Relaxed crystal structures

In2(C2O4)(SeO3)2·4H2O (P-1), relaxed in r2SCAN+rVV10:
{"group": "P-1", "cell": {"a": 5.192, "b": 6.743, "c": 9.393, "alpha": 102.73, "beta": 102.88, "gamma": 105.69}, "sites": [["In", "2i", 0.1153, 0.0386, 0.3283], ["H", "2i", 0.1303, 0.6826, 0.7639], ["H", "2i", 0.1125, 0.4808, 0.9079], ["H", "2i", 0.1969, 0.7042, 0.6075], ["H", "2i", 0.3808, 0.6901, 0.9913], ["C", "2i", 0.1476, 0.0824, 0.0182], ["Se", "2i", 0.4628, 0.6619, 0.3557], ["O", "2i", 0.0503, 0.6984, 0.6612], ["O", "2i", 0.1867, 0.6356, 0.9268], ["O", "2i", 0.2194, 0.1333, 0.9078], ["O", "2i", 0.2143, 0.1395, 0.5934], ["O", "2i", 0.2329, 0.7637, 0.2672], ["O", "2i", 0.2971, 0.1544, 0.1546], ["O", "2i", 0.4586, 0.7251, 0.5412]]}

La(HCO2)3 (R3m), relaxed in r2SCAN+rVV10:
{"group": "R3m", "cell": {"a": 10.68, "c": 4.149}, "sites": [["La", "3a", 0, 0, 0], ["O", "9b", 0.0852, -0.0852, 0.5024], ["O", "9b", 0.1984, -0.1984, 0.6829], ["C", "9b", 0.1529, -0.1529, 0.4594], ["H", "9b", 0.1722, -0.1722, 0.2082]]}

La(CO3)(OH) (P212121), relaxed in r2SCAN+rVV10:
{"group": "P2_12_12_1", "cell": {"a": 7.388, "b": 5.043, "c": 8.453}, "sites": [["La", "4a", 0.6455, 0.2504, 0.5809], ["C", "4a", 0.8046, 0.752, 0.4336], ["O", "4a", 0.7077, 0.7499, 0.5587], ["O", "4a", 0.8489, 0.533, 0.366], ["O", "4a", 0.8501, 0.9751, 0.3705], ["O", "4a", 0.9621, 0.2496, 0.6548], ["H", "4a", -0.0028, 0.3904, 0.7279]]}

C2H12B10 (C2/m), relaxed in r2SCAN+rVV10:
{"group": "C2/m", "cell": {"a": 11.281, "b": 7.362, "c": 6.313, "beta": 123.35}, "sites": [["C", "4i", 0.0819, 0, 0.3722], ["H", "4i", 0.14, 0, 0.2815], ["H", "4i", 0.3042, 0, 0.8113], ["H", "8j", 0.1119, 0.2014, 0.9605], ["H", "8j", 0.1441, 0.3252, 0.5157], ["B", "4i", 0.1787, 0, 0.6943], ["B", "8j", 0.0718, 0.1206, 0.7706], ["B", "8j", 0.0829, 0.1952, 0.5167]]}

CH5B5 (P-1), relaxed in r2SCAN+rVV10:
{"group": "P-1", "cell": {"a": 6.788, "b": 6.905, "c": 4.66, "alpha": 75.5, "beta": 91.98, "gamma": 119.89}, "sites": [["C", "2i", -0.0006, -0.0002, 0.336], ["B", "2i", 0.2192, -0.0063, 0.1742], ["B", "2i", 0.1956, 0.2463, 0.0793], ["B", "2i", -0.0987, 0.1587, 0.0951], ["B", "2i", -0.2579, -0.1489, 0.201], ["B", "2i", -0.0621, -0.2505, 0.2497], ["H", "2i", 0.3658, -0.0102, 0.3148], ["H", "2i", 0.3247, 0.4113, 0.1572], ["H", "2i", -0.1643, 0.2655, 0.182], ["H", "2i", -0.4306, -0.2497, 0.36], ["H", "2i", -0.1064, -0.419, 0.4413]]}

(C3H9S)2(B12H12) (R-3), relaxed in r2SCAN+rVV10:
{"group": "R-3", "cell": {"a": 9.81, "c": 20.828}, "sites": [["B", "18f", 0.1005, 0.108, 0.0645], ["B", "18f", 0.1749, 0.0121, 0.0152], ["H", "18f", 0.1724, 0.1851, 0.11], ["H", "18f", 0.299, 0.0202, 0.0257], ["S", "6c", 0, 0, 0.2814], ["C", "18f", 0.0368, 0.1783, 0.2433], ["H", "18f", 0.0268, 0.1608, 0.1914], ["H", "18f", -0.0493, 0.2074, 0.2618], ["H", "18f", 0.1554, 0.2683, 0.2569]]}

LiB5CH5 (P-1), relaxed in r2SCAN:
{"group": "P-1", "cell": {"a": 6.596, "b": 6.735, "c": 6.671, "alpha": 108.22, "beta": 115.36, "gamma": 70.16}, "sites": [["Li", "2i", 0.2093, 0.0039, 0.6127], ["C", "2i", 0.0564, 0.008, 0.2604], ["B", "2i", 0.266, 0.0132, 0.1798], ["B", "2i", 0.032, 0.2373, 0.1803], ["B", "2i", -0.2099, 0.1376, 0.1], ["B", "2i", -0.1241, -0.1449, 0.0526], ["B", "2i", 0.172, -0.2236, 0.1035], ["H", "2i", 0.4534, 0.0244, 0.3169], ["H", "2i", 0.0577, 0.3992, 0.3151], ["H", "2i", -0.3541, 0.2299, 0.1831], ["H", "2i", -0.2113, -0.2415, 0.1041], ["H", "2i", 0.2929, -0.3754, 0.1864]]}

CH6B6As (P-3m1), relaxed in r2SCAN:
{"group": "P-3m1", "cell": {"a": 6.261, "c": 8.047}, "sites": [["B", "6i", 0.1519, -0.1519, 0.0396], ["B", "6i", -0.095, 0.095, 0.1681], ["H", "6i", -0.162, 0.162, 0.2851], ["As", "2d", "1/3", "2/3", 0.1038], ["C", "2d", "1/3", "2/3", 0.345], ["H", "6i", 0.4283, -0.4283, 0.3879]]}

In2(CH3)4(B12H12) (C2/m), relaxed in r2SCAN+rVV10:
{"group": "C2/m", "cell": {"a": 7.878, "b": 13.635, "c": 7.438, "beta": 112.66}, "sites": [["In", "4g", 0, 0.3365, 0], ["C", "8j", 0.1103, 0.3341, 0.3068], ["H", "8j", 0.1014, 0.4069, 0.3622], ["H", "8j", 0.2533, 0.3112, 0.3577], ["H", "8j", 0.0311, 0.282, 0.3535], ["B", "4i", 0.2014, 0, 0.1992], ["B", "8j", 0.0059, 0.0651, 0.1979], ["B", "4i", -0.1924, 0, 0.0443], ["B", "8j", 0.121, 0.1045, 0.0467], ["H", "4i", 0.3437, 0, 0.3364], ["H", "8j", 0.0083, 0.1111, 0.3347], ["H", "4i", -0.3323, 0, 0.0757], ["H", "8j", 0.2081, 0.1801, 0.0791]]}

In2(CH3)4(B12H12) (P-1), relaxed in r2SCAN+rVV10:
{"group": "P-1", "cell": {"a": 7.46, "b": 7.727, "c": 7.942, "alpha": 118.86, "beta": 102.85, "gamma": 100.3}, "sites": [["In", "2i", 0.0013, 0.3316, 0.1623], ["B", "2i", 0.039, 0.8004, 0.315], ["B", "2i", 0.0403, 0.0164, 0.7236], ["B", "2i", 0.0584, 0.2274, 0.5133], ["B", "2i", 0.1908, 0.9298, 0.5775], ["B", "2i", 0.202, 0.0608, 0.4458], ["B", "2i", 0.2027, 0.1963, 0.7008], ["C", "2i", 0.3062, 0.7769, 0.961], ["C", "2i", 0.3085, 0.4316, 0.2686], ["H", "2i", 0.0661, 0.6572, 0.1777], ["H", "2i", 0.0682, 0.0286, 0.8856], ["H", "2i", 0.0992, 0.3917, 0.5237], ["H", "2i", 0.3218, 0.8785, 0.632], ["H", "2i", 0.3412, 0.1002, 0.4043], ["H", "2i", 0.342, 0.3361, 0.8421], ["H", "2i", 0.3541, 0.7404, 0.0763], ["H", "2i", 0.3553, 0.3184, 0.2951], ["H", "2i", 0.3561, 0.4399, 0.1519], ["H", "2i", 0.3579, 0.9459, 0.0321], ["H", "2i", 0.3607, 0.7005, 0.8372], ["H", "2i", 0.3651, 0.5855, 0.4112]]}

Tl2(C3H6)(B12H12) (R3), relaxed in r2SCAN+rVV10:
{"group": "R3", "cell": {"a": 7.459, "c": 20.345}, "sites": [["Tl", "3a", 0, 0, 0.26], ["Tl", "3a", 0, 0, 0.7719], ["B", "9b", 0.1556, 0.1039, 0.08], ["B", "9b", -0.1555, -0.1032, -0.0515], ["B", "9b", 0.0839, 0.2528, 0.0297], ["B", "9b", -0.0842, -0.253, -0.0012], ["H", "9b", 0.2619, 0.1751, 0.128], ["H", "9b", -0.2611, -0.1719, -0.0996], ["H", "9b", 0.142, 0.4319, 0.0408], ["H", "9b", -0.143, -0.4321, -0.0118], ["C", "9b", 0.1314, 0.0432, 0.5236], ["H", "9b", 0.2155, 0.0695, 0.5692], ["H", "9b", 0.2217, 0.0731, 0.4793]]}

Tl2(C3H6)(B12H12) (P1), relaxed in r2SCAN+rVV10:
{"group": "P1", "cell": {"a": 7.908, "b": 7.674, "c": 8.244, "alpha": 59.04, "beta": 57.23, "gamma": 53.55}, "sites": [["Tl", "1a", 0.25, 0.25, 0.25], ["Tl", "1a", 0.7781, 0.787, 0.7163], ["B", "1a", 0.228, 0.0829, -0.0707], ["B", "1a", -0.0586, 0.2748, 0.0035], ["B", "1a", 0.0453, 0.0096, 0.176], ["B", "1a", -0.1784, -0.0193, 0.015], ["B", "1a", 0.1089, -0.2135, -0.0581], ["B", "1a", 0.0043, 0.053, -0.2312], ["B", "1a", 0.0786, 0.2353, -0.2393], ["B", "1a", -0.2181, 0.118, 0.1605], ["B", "1a", 0.2477, -0.1948, 0.0406], ["B", "1a", -0.0281, -0.173, 0.1839], ["B", "1a", 0.2665, -0.0548, -0.2155], ["B", "1a", -0.1972, 0.2581, -0.0965], ["H", "1a", 0.371, 0.1204, -0.0999], ["H", "1a", -0.1151, 0.4463, 0.0273], ["H", "1a", 0.0581, -0.0048, 0.3216], ["H", "1a", -0.3232, -0.0533, 0.0426], ["H", "1a", 0.1682, -0.387, -0.0804], ["H", "1a", -0.0099, 0.067, -0.3757], ["H", "1a", 0.1171, 0.379, -0.3907], ["H", "1a", -0.3903, 0.179, 0.2949], ["H", "1a", 0.406, -0.3545, 0.0874], ["H", "1a", -0.0641, -0.3186, 0.335], ["H", "1a", 0.4368, -0.1135, -0.3519], ["H", "1a", -0.354, 0.4193, -0.1449], ["C", "1a", 0.5865, 0.6055, 0.4016], ["C", "1a", 0.5755, 0.386, 0.5459], ["C", "1a", 0.373, 0.5844, 0.4956], ["H", "1a", 0.5959, 0.7027, 0.4529], ["H", "1a", 0.6781, 0.6142, 0.244], ["H", "1a", 0.5786, 0.3365, 0.6932], ["H", "1a", 0.6618, 0.2503, 0.4808], ["H", "1a", 0.2399, 0.6693, 0.6106], ["H", "1a", 0.3215, 0.5821, 0.3996]]}

Tl2(C3H6)(B12H12) (P3), relaxed in r2SCAN+rVV10:
{"group": "P3", "cell": {"a": 7.308, "c": 8.812}, "sites": [["Tl", "1b", "1/3", "2/3", 0], ["Tl", "1c", "2/3", "1/3", 0.3432], ["B", "3d", 0.155, 0.1181, 0.3216], ["B", "3d", -0.1548, -0.1182, 0.0159], ["B", "3d", -0.1901, 0.0608, 0.1324], ["B", "3d", 0.1897, -0.0607, 0.205], ["H", "3d", 0.3254, -0.1033, 0.233], ["H", "3d", -0.2003, 0.0612, -0.5686], ["H", "3d", -0.3252, 0.1039, 0.1037], ["H", "3d", 0.2006, -0.0611, -0.0935], ["C", "3d", 0.4435, 0.6513, 0.5953], ["H", "3d", 0.5207, 0.6415, 0.6975], ["H", "3d", 0.518, 0.6436, 0.4912]]}
